Relaxed structures: C2/c Ba2ZnO3(010) on Pm-3m BaSnO3(110)

1 cell of Ba2ZnO3(010) on 3 of BaSnO3(110), with [100] along [1-10]; the film is strained by +2.8% and −3.5% in the plane and +0.7% along its normal. The learned potential PET-MAD placed the film on the substrate, for up to three pairs of terminations. DFT then relaxed up to 6 Å on each side of the interface, with the rest of the substrate held and the rest of the film rigid, and the same atoms of each slab alone.

The interface (53 Ba, 111 O, 21 Sn and 16 Zn atoms), relaxed in r2SCAN+rVV10:
201
Lattice="0 5.8312 0 -12.3698 0 0 0 0 57.6" pbc="T T F"
O -10.307 4.471 7.097
O -6.184 4.471 7.097
O -2.061 4.471 7.097
Ba -8.245 5.684 8.105
Ba -4.122 5.684 8.105
Ba 0.001 5.684 8.105
O -8.245 2.621 8.249
O -4.122 2.621 8.249
O 0.001 2.621 8.249
Sn -10.307 2.974 8.346
Sn -6.183 2.974 8.346
Sn -2.06 2.974 8.346
O -10.308 1.304 9.544
O -6.185 1.304 9.544
O -2.061 1.304 9.544
O -10.312 4.23 9.917
O -6.188 4.23 9.917
O -2.065 4.23 9.917
O -8.247 0.017 11.176
O -4.124 0.017 11.176
O -0.001 0.017 11.176
Ba -8.249 2.889 11.226
Ba -4.126 2.889 11.226
Ba -0.003 2.889 11.226
Sn -10.309 5.826 11.18
Sn -6.185 5.826 11.18
Sn -2.062 5.826 11.18
O -10.308 1.458 12.649
O -6.185 1.458 12.649
O -2.062 1.458 12.649
O -10.308 4.373 12.649
O -6.185 4.373 12.649
O -2.062 4.373 12.649
Ba -8.246 0 14.107
Ba -4.123 0 14.107
Ba 0 0 14.107
Sn -10.308 2.916 14.107
O -8.246 2.916 14.107
Sn -6.185 2.916 14.107
O -4.123 2.916 14.107
Sn -2.062 2.916 14.107
O 0 2.916 14.107
O -10.308 1.458 15.564
O -6.185 1.458 15.564
O -2.062 1.458 15.564
O -10.308 4.373 15.564
O -6.185 4.373 15.564
O -2.062 4.373 15.564
Sn -10.308 0 17.022
O -8.246 0 17.022
Sn -6.185 0 17.022
O -4.123 0 17.022
Sn -2.062 0 17.022
O 0 0 17.022
Ba -8.246 2.916 17.022
Ba -4.123 2.916 17.022
Ba 0 2.916 17.022
O -10.308 1.458 18.48
O -6.185 1.458 18.48
O -2.062 1.458 18.48
O -10.308 4.373 18.48
O -6.185 4.373 18.48
O -2.062 4.373 18.48
Ba -8.246 0 19.938
Ba -4.123 0 19.938
Ba 0 0 19.938
Sn -10.308 2.916 19.938
O -8.246 2.916 19.938
Sn -6.185 2.916 19.938
O -4.123 2.916 19.938
Sn -2.062 2.916 19.938
O 0 2.916 19.938
O -10.308 1.458 21.396
O -6.185 1.458 21.396
O -2.062 1.458 21.396
O -10.308 4.373 21.396
O -6.185 4.373 21.396
O -2.062 4.373 21.396
Ba -12.364 2.887 22.792
Ba -8.238 2.891 22.832
Ba -4.146 2.887 22.82
O -8.241 5.825 22.814
Sn -2.075 5.827 22.84
O -12.367 0.021 22.902
O -4.138 0.017 22.898
Sn -10.278 5.817 22.87
Sn -6.206 5.828 22.883
O -10.333 4.198 24.118
O -6.168 4.258 24.199
O -2.079 4.291 24.198
O -2.086 1.329 24.448
O -10.222 1.296 24.506
O -6.244 1.343 24.51
O -0.005 2.621 25.693
Sn -10.338 2.967 25.703
Sn -2.062 2.953 25.704
Ba -0.041 5.716 25.703
O -4.119 2.63 25.785
Sn -6.163 2.997 25.761
Ba -4.084 5.709 25.848
O -8.251 2.735 26.04
Ba -8.201 5.799 26.223
O -10.352 4.524 26.896
O -2.007 4.329 27.083
O -6.099 4.475 27.069
Ba -8.527 2.986 28.885
O -8.329 0.311 29.001
Ba -11.027 5.633 29.099
O -11.19 2.37 29.178
Ba -1.514 3.005 29.643
Ba -5.692 5.541 29.719
O -6.341 2.959 30.115
O -0.911 5.526 30.13
O -3.604 1.357 30.296
Zn -8.615 0.074 31.008
Zn -2.501 0.03 31.14
Zn -10.892 2.691 31.077
Zn -4.731 2.673 31.132
O -9.749 4.299 31.089
O -3.618 4.269 31.177
O -9.76 1.348 32.05
O -7.048 5.661 32.11
O -0.096 2.914 32.191
Ba -7.609 2.917 32.337
Ba -11.98 5.673 32.366
O -2.144 0.258 33.107
O -5.065 2.471 33.105
Ba -2.403 2.927 33.38
Ba -4.798 5.646 33.4
Ba -8.576 0.02 34.467
Ba -11.002 2.728 34.466
O -8.344 3.25 34.841
O -11.232 5.331 34.843
Ba -5.764 2.757 35.628
Ba -1.44 5.823 35.628
O -0.948 2.751 35.692
O -6.254 5.827 35.689
O -3.602 4.288 35.779
O -9.786 1.374 36.773
O -3.602 1.374 36.849
Zn -8.71 2.983 36.774
Zn -2.525 2.982 36.849
Zn -10.863 5.596 36.774
Zn -4.679 5.597 36.847
O -9.786 4.289 37.846
O -7.134 2.755 37.931
O -0.067 5.825 37.933
Ba -11.948 2.757 37.996
Ba -7.625 5.822 37.996
O -2.157 3.25 38.781
O -5.047 5.331 38.779
Ba -2.391 0.022 39.157
Ba -4.816 2.732 39.157
Ba -8.576 2.935 40.171
Ba -11.002 5.643 40.171
O -8.344 0.334 40.545
O -11.232 2.415 40.548
Ba -1.44 2.907 41.333
Ba -5.764 5.672 41.333
O -6.254 2.912 41.394
O -0.948 5.667 41.397
O -3.602 1.372 41.483
Zn -8.71 0.068 42.479
Zn -10.863 2.681 42.479
O -9.786 4.29 42.478
Zn -2.525 0.066 42.553
Zn -4.679 2.682 42.551
O -3.602 4.289 42.554
O -9.786 1.373 43.551
O -0.067 2.91 43.638
O -7.134 5.671 43.635
Ba -7.625 2.906 43.7
Ba -11.948 5.672 43.701
O -2.157 0.335 44.485
O -5.047 2.416 44.484
Ba -2.391 2.938 44.862
Ba -4.816 5.648 44.862
Ba -10.964 2.755 45.926
Ba -8.615 5.827 45.923
O -8.293 3.162 46.229
O -11.285 5.415 46.23
Ba -1.423 0.014 46.989
Ba -5.781 2.732 46.987
O -0.883 2.769 47.197
O -3.601 4.288 47.173
O -6.321 5.808 47.193
O -9.777 1.365 48.193
Zn -8.642 2.918 48.214
Zn -4.694 5.59 48.249
Zn -10.933 5.658 48.212
O -3.603 1.373 48.329
Zn -2.509 2.987 48.251
O -9.792 4.283 48.943
O -0.181 0.088 49.29
O -7.022 2.656 49.287
Ba -11.908 2.799 49.505
Ba -7.669 5.775 49.497
O -2.215 3.311 50.172
O -4.986 5.259 50.17
Ba -4.86 2.774 50.478
Ba -2.346 5.805 50.479

The strained slab of C2/c Ba2ZnO3(010) alone (32 Ba, 48 O and 16 Zn atoms), relaxed in r2SCAN+rVV10:
96
Lattice="0 5.8312 0 -12.3698 0 0 0 0 35.84" pbc="T T F"
Ba -8.54 2.887 7.139
Ba -11.045 5.696 7.138
O -8.401 0.381 7.392
O -11.184 2.369 7.394
Ba -1.485 2.873 8.122
Ba -5.731 5.711 8.121
O -6.359 3.026 8.289
O -0.856 5.556 8.29
O -3.608 1.376 8.597
O -9.793 4.292 9.23
Zn -8.694 0.071 9.322
Zn -10.892 2.682 9.323
Zn -2.47 0.017 9.376
Zn -4.746 2.736 9.376
O -3.606 4.291 9.44
O -9.793 1.376 10.376
O -0.139 2.904 10.397
O -7.076 5.681 10.395
Ba -7.607 2.932 10.593
Ba -11.978 5.653 10.592
O -2.11 0.271 11.357
O -5.106 2.483 11.356
Ba -2.443 2.923 11.678
Ba -4.774 5.664 11.677
Ba -8.582 0.024 12.723
Ba -11.007 2.732 12.723
O -8.349 3.254 13.098
O -11.238 5.335 13.1
O -6.259 0.001 13.946
Ba -5.769 2.761 13.885
O -0.954 2.756 13.949
Ba -1.445 5.827 13.885
O -3.607 4.293 14.035
O -9.792 1.379 15.03
Zn -8.716 2.988 15.031
Zn -10.869 5.601 15.031
O -3.607 1.378 15.106
Zn -2.53 2.986 15.105
Zn -4.684 5.602 15.104
O -9.791 4.294 16.103
O -7.14 2.76 16.187
O -0.073 5.83 16.19
Ba -11.953 2.761 16.253
Ba -7.63 5.826 16.252
O -2.162 3.255 17.037
O -5.052 5.336 17.036
Ba -2.396 0.027 17.414
Ba -4.822 2.737 17.413
Ba -8.582 2.94 18.428
Ba -11.007 5.648 18.428
O -8.349 0.339 18.802
O -11.238 2.42 18.805
Ba -1.445 2.912 19.589
Ba -5.769 5.677 19.59
O -3.607 1.377 19.74
O -6.259 2.916 19.651
O -0.954 5.671 19.654
Zn -8.716 0.072 20.735
Zn -10.869 2.685 20.736
O -9.792 4.294 20.735
Zn -2.53 0.071 20.81
Zn -4.684 2.686 20.808
O -3.607 4.294 20.811
O -9.791 1.378 21.807
O -0.073 2.914 21.894
O -7.14 5.675 21.892
Ba -7.63 2.91 21.957
Ba -11.953 5.677 21.958
O -2.162 0.339 22.742
O -5.052 2.42 22.74
Ba -2.396 2.942 23.119
Ba -4.822 5.653 23.118
Ba -8.62 0 24.18
Ba -10.969 2.759 24.183
O -8.299 3.166 24.486
O -11.29 5.419 24.487
Ba -1.428 0.018 25.245
Ba -5.786 2.736 25.244
O -3.607 4.292 25.429
O -6.326 5.812 25.45
O -0.888 2.774 25.453
O -9.783 1.37 26.45
Zn -8.648 2.922 26.47
Zn -2.514 2.991 26.508
Zn -4.699 5.594 26.506
Zn -10.938 5.662 26.469
O -3.608 1.378 26.585
O -9.797 4.287 27.2
O -0.186 0.092 27.546
O -7.027 2.66 27.544
Ba -11.913 2.804 27.762
Ba -7.674 5.779 27.754
O -2.221 3.315 28.429
O -4.992 5.263 28.426
Ba -4.866 2.779 28.735
Ba -2.351 5.81 28.736
